Relaxed structures: Pnma GdScO3(001) on Pnma LaScO3(001)

1 cell of GdScO3(001) on 1 of LaScO3(001), with [100] along [100]; the film is strained by +2.2% and +0.8% in the plane and −1.1% along its normal. The learned potential PET-MAD placed the film on the substrate, for up to three pairs of terminations. DFT then relaxed up to 6 Å on each side of the interface, with the rest of the substrate held and the rest of the film rigid, and the same atoms of each slab alone.

The interface (14 Gd, 14 La, 84 O and 28 Sc atoms), relaxed in r2SCAN+rVV10:
140
Lattice="5.7861 0 0 0 8.0829 0 0 0 50.4" pbc="T T F"
O 2.027 0.126 6.512
O 2.025 3.919 6.508
O 0.11 6.065 6.952
La 3.05 2.028 7.324
La 2.761 6.067 7.251
Sc 0.2 4.091 7.408
Sc 0.201 8.038 7.41
O 5.535 2.023 7.55
O 4.121 4.442 8.517
O 4.125 7.679 8.52
O 1.122 4.363 9.143
O 1.125 7.756 9.14
O 2.673 2.022 9.621
La 5.508 6.062 10.094
La 0.252 2.023 10.244
Sc 2.917 4.045 10.18
Sc 2.918 8.081 10.18
O 3.098 6.063 10.74
O 4.594 0.462 11.354
O 4.593 3.58 11.354
O 1.713 0.427 11.854
O 1.713 3.614 11.854
O 0.188 6.062 12.447
La 3.147 2.021 12.949
Sc 0 0 13.011
Sc 0 4.041 13.011
La 2.639 6.062 13.073
O 5.598 2.021 13.575
O 4.073 4.469 14.168
O 4.073 7.655 14.168
O 1.18 4.469 14.691
O 1.18 7.655 14.691
O 2.705 2.021 15.283
Sc 2.893 0 15.847
Sc 2.893 4.041 15.847
La 5.532 6.062 15.785
La 0.254 2.021 15.91
O 3.081 6.062 16.411
O 4.606 0.427 17.004
O 4.606 3.614 17.004
O 1.713 0.427 17.527
O 1.713 3.614 17.527
O 0.188 6.062 18.119
La 3.147 2.021 18.621
Sc 0 0 18.683
Sc 0 4.041 18.683
La 2.639 6.062 18.746
O 5.598 2.021 19.248
O 4.073 4.469 19.84
O 4.073 7.655 19.84
O 1.179 4.455 20.356
O 1.179 7.668 20.356
O 2.71 2.02 20.967
Sc 2.891 0 21.509
Sc 2.891 4.04 21.509
La 5.53 6.062 21.456
La 0.252 2.02 21.571
O 3.067 6.061 22.039
O 4.599 0.432 22.676
O 4.599 3.608 22.676
O 1.699 0.409 23.19
O 1.699 3.63 23.19
O 0.163 6.061 23.784
La 3.152 2.019 24.251
Sc 5.777 0.008 24.363
Sc 5.777 4.031 24.363
La 2.596 6.061 24.37
O 5.593 2.019 24.982
O 4.062 4.518 25.464
O 4.061 7.603 25.464
O 1.135 4.52 26.04
O 1.134 7.601 26.04
O 2.609 2.019 26.52
Gd 5.442 6.06 26.936
Sc 2.893 4.056 27.121
Sc 2.893 8.064 27.121
Gd 0.368 2.018 27.196
O 3.203 6.06 27.749
O 4.651 0.543 28.138
O 4.651 3.493 28.138
O 1.757 0.522 28.764
O 1.757 3.515 28.764
O 0.296 6.059 29.084
Gd 3.269 2.018 29.645
Sc 0.001 4.039 29.779
Sc 0.001 8.08 29.779
Gd 2.512 6.059 29.918
O 5.49 2.018 30.453
O 4.041 4.586 30.841
O 4.041 7.532 30.842
O 1.152 4.63 31.41
O 1.152 7.488 31.409
O 2.581 2.018 31.779
Gd 5.403 6.059 32.334
Sc 2.881 4.038 32.474
Sc 2.882 8.08 32.474
Gd 0.36 2.018 32.615
O 3.181 6.059 33.169
O 4.609 0.59 33.539
O 4.61 3.446 33.539
O 1.716 0.591 34.105
O 1.717 3.446 34.106
O 0.289 6.059 34.476
Gd 3.252 2.018 35.03
Sc 5.774 4.037 35.171
Sc 5.774 8.081 35.17
Gd 2.509 6.059 35.311
O 5.474 2.018 35.865
O 4.046 4.631 36.235
O 4.044 7.488 36.236
O 1.152 4.63 36.802
O 1.152 7.488 36.802
O 2.581 2.018 37.172
Gd 5.403 6.059 37.727
Sc 2.881 4.038 37.866
Sc 2.882 8.08 37.867
Gd 0.36 2.018 38.008
O 3.181 6.059 38.561
O 4.609 0.59 38.932
O 4.61 3.446 38.931
O 1.716 0.608 39.482
O 1.717 3.432 39.482
O 0.309 6.06 39.84
Gd 3.264 2.02 40.393
Sc 0.011 4.055 40.542
Sc 0.013 8.061 40.54
Gd 2.489 6.055 40.728
O 5.42 2.018 41.222
O 3.977 4.505 41.462
O 3.981 7.601 41.462
O 1.193 4.613 42.154
O 1.198 7.502 42.151
O 2.49 2.017 42.923
Sc 3.101 4.079 43.203
Gd 5.466 6.062 43.169
Sc 3.102 8.039 43.197
Gd 0.188 2.02 43.282
O 3.227 6.058 43.666
O 4.963 0.198 43.962
O 4.96 3.834 43.966

The strained slab of Pnma GdScO3(001) alone (14 Gd, 42 O and 14 Sc atoms), relaxed in r2SCAN+rVV10:
70
Lattice="5.7861 0 0 0 8.0829 0 0 0 30.72" pbc="T T F"
O 0.834 4.233 6.518
O 0.834 7.881 6.517
O 2.575 2.016 6.879
Gd 5.571 6.057 7.211
Sc 2.679 0.029 7.313
Gd 0.309 2.015 7.311
Sc 2.679 4.003 7.313
O 3.241 6.057 7.6
O 4.569 0.53 8.338
O 4.569 3.501 8.338
O 1.789 0.431 9.047
O 1.789 3.6 9.048
O 0.307 6.057 9.302
Gd 3.269 2.015 9.792
Sc 5.75 0.01 9.975
Sc 5.75 4.021 9.975
Gd 2.505 6.057 10.094
O 5.484 2.015 10.63
O 4.043 4.611 11.035
O 4.043 7.503 11.035
O 1.151 4.628 11.598
O 1.151 7.486 11.598
O 2.579 2.016 11.968
Gd 5.402 6.057 12.523
Sc 2.88 4.036 12.662
Sc 2.88 8.078 12.663
Gd 0.359 2.016 12.803
O 3.18 6.057 13.357
O 4.608 0.587 13.727
O 4.609 3.444 13.727
O 1.715 0.589 14.294
O 1.716 3.443 14.294
O 0.287 6.057 14.664
Gd 3.251 2.015 15.218
Sc 5.773 4.035 15.359
Sc 5.773 8.079 15.359
Gd 2.508 6.057 15.5
O 5.473 2.015 16.053
O 4.045 4.628 16.423
O 4.043 7.486 16.424
O 1.151 4.628 16.991
O 1.151 7.486 16.99
O 2.579 2.016 17.36
Gd 5.402 6.057 17.915
Sc 2.88 4.036 18.055
Sc 2.88 8.078 18.055
Gd 0.359 2.016 18.196
O 3.18 6.057 18.75
O 4.608 0.587 19.12
O 4.609 3.444 19.12
O 1.715 0.605 19.67
O 1.716 3.43 19.67
O 0.308 6.057 20.028
Gd 3.262 2.018 20.581
Sc 0.01 4.053 20.73
Sc 0.011 8.059 20.729
Gd 2.488 6.053 20.916
O 5.418 2.016 21.41
O 3.975 4.503 21.65
O 3.98 7.599 21.651
O 1.191 4.611 22.342
O 1.197 7.5 22.339
O 2.488 2.015 23.111
Sc 3.1 4.076 23.391
Gd 5.464 6.06 23.358
Sc 3.1 8.037 23.385
Gd 0.187 2.017 23.471
O 3.225 6.056 23.854
O 4.962 0.196 24.15
O 4.959 3.832 24.154

The interface (14 Gd, 14 La, 84 O and 28 Sc atoms), relaxed in r2SCAN+rVV10:
140
Lattice="5.7861 0 0 0 8.0829 0 0 0 51.2" pbc="T T F"
O 3.635 0.083 6.793
O 1.977 3.937 6.86
O 0.246 6.12 7.303
La 2.69 6.165 7.703
La 3.037 2.162 7.752
Sc 0.191 4.121 7.778
Sc 5.449 8.001 7.751
O 5.593 2.027 8.032
O 4.074 4.418 8.827
O 4.284 7.495 9.236
O 1.315 7.734 9.277
O 1.11 4.314 9.534
O 2.726 2.021 10.062
La 5.61 6.052 10.537
La 0.249 2.026 10.616
Sc 2.928 4.052 10.6
Sc 2.899 8.072 10.621
O 3.047 6.041 11.183
O 4.627 3.619 11.73
O 4.588 0.496 11.81
O 1.713 0.427 12.273
O 1.713 3.614 12.273
O 0.188 6.062 12.865
Sc 0 0 13.43
La 3.147 2.021 13.367
Sc 0 4.041 13.43
La 2.639 6.062 13.492
O 5.598 2.021 13.994
O 4.073 4.469 14.586
O 4.073 7.655 14.586
O 1.18 4.469 15.109
O 1.18 7.655 15.109
O 2.705 2.021 15.702
La 5.532 6.062 16.203
Sc 2.893 0 16.266
La 0.254 2.021 16.328
Sc 2.893 4.041 16.266
O 3.081 6.062 16.83
O 4.606 0.427 17.422
O 4.606 3.614 17.422
O 1.713 0.427 17.945
O 1.713 3.614 17.945
O 0.188 6.062 18.538
La 3.147 2.021 19.04
Sc 0 0 19.102
Sc 0 4.041 19.102
La 2.639 6.062 19.164
O 5.598 2.021 19.666
O 4.073 4.469 20.259
O 4.073 7.655 20.259
O 1.177 4.442 20.76
O 1.176 7.669 20.768
O 2.718 2.016 21.394
Sc 2.883 0.003 21.918
Sc 2.869 4.03 21.905
La 5.544 6.042 21.872
La 0.215 2.001 22.022
O 3.055 6.057 22.373
O 4.558 3.601 23.105
O 4.56 0.367 23.199
O 1.647 0.429 23.566
O 1.605 3.62 23.603
O 0.188 5.998 24.16
La 3.09 2.103 24.632
La 2.736 6.054 24.696
Sc 0.057 8.036 24.83
Sc 5.678 4.07 24.874
O 5.463 1.946 25.526
O 3.747 4.27 25.735
O 4.421 7.233 26.065
O 1.549 7.309 26.316
O 0.694 4.448 26.746
O 2.288 2.015 26.845
Sc 0.283 2.22 27.529
Sc 0.094 6.394 27.475
Gd 3.239 0.194 27.631
Gd 2.778 4.17 27.77
O 5.622 0.345 28.276
O 4.195 5.825 28.623
O 4.37 2.851 28.714
O 1.297 5.891 29.141
O 1.348 2.867 29.253
O 2.757 0.259 29.761
Gd 5.615 4.358 30.122
Sc 3.078 2.29 30.338
Sc 3.033 6.3 30.313
Gd 0.504 0.256 30.431
O 3.341 4.306 30.953
O 4.797 6.832 31.345
O 4.771 1.698 31.399
O 1.884 1.677 31.931
O 1.884 6.902 31.931
O 0.455 4.29 32.301
Gd 3.419 0.248 32.855
Sc 0.154 2.269 32.995
Sc 0.155 6.31 32.995
Gd 2.676 4.29 33.136
O 5.641 0.248 33.69
O 4.213 2.861 34.06
O 4.212 5.718 34.06
O 1.32 2.862 34.627
O 1.319 5.717 34.627
O 2.747 0.248 34.997
Gd 5.57 4.29 35.551
Sc 3.048 2.27 35.692
Sc 3.048 6.309 35.692
Gd 0.527 0.248 35.833
O 3.348 4.29 36.386
O 4.778 1.677 36.757
O 4.776 6.902 36.756
O 1.884 1.677 37.323
O 1.884 6.902 37.324
O 0.455 4.29 37.693
Gd 3.419 0.248 38.248
Sc 0.154 2.269 38.388
Sc 0.155 6.31 38.388
Gd 2.676 4.29 38.529
O 5.641 0.248 39.083
O 4.213 2.861 39.453
O 4.212 5.718 39.453
O 1.319 2.879 40.003
O 1.319 5.704 40.003
O 2.726 0.249 40.361
Gd 5.558 4.292 40.914
Sc 3.023 2.25 41.062
Sc 3.025 6.327 41.063
Gd 0.547 0.244 41.249
O 3.402 4.29 41.743
O 4.841 1.79 41.984
O 4.846 6.777 41.983
O 1.838 1.691 42.672
O 1.843 6.885 42.675
O 0.546 4.289 43.444
Gd 3.356 0.251 43.691
Sc 5.72 2.228 43.718
Sc 5.721 6.35 43.724
Gd 2.848 4.291 43.804
O 5.595 0.247 44.187
O 3.859 2.47 44.483
O 3.862 6.106 44.487
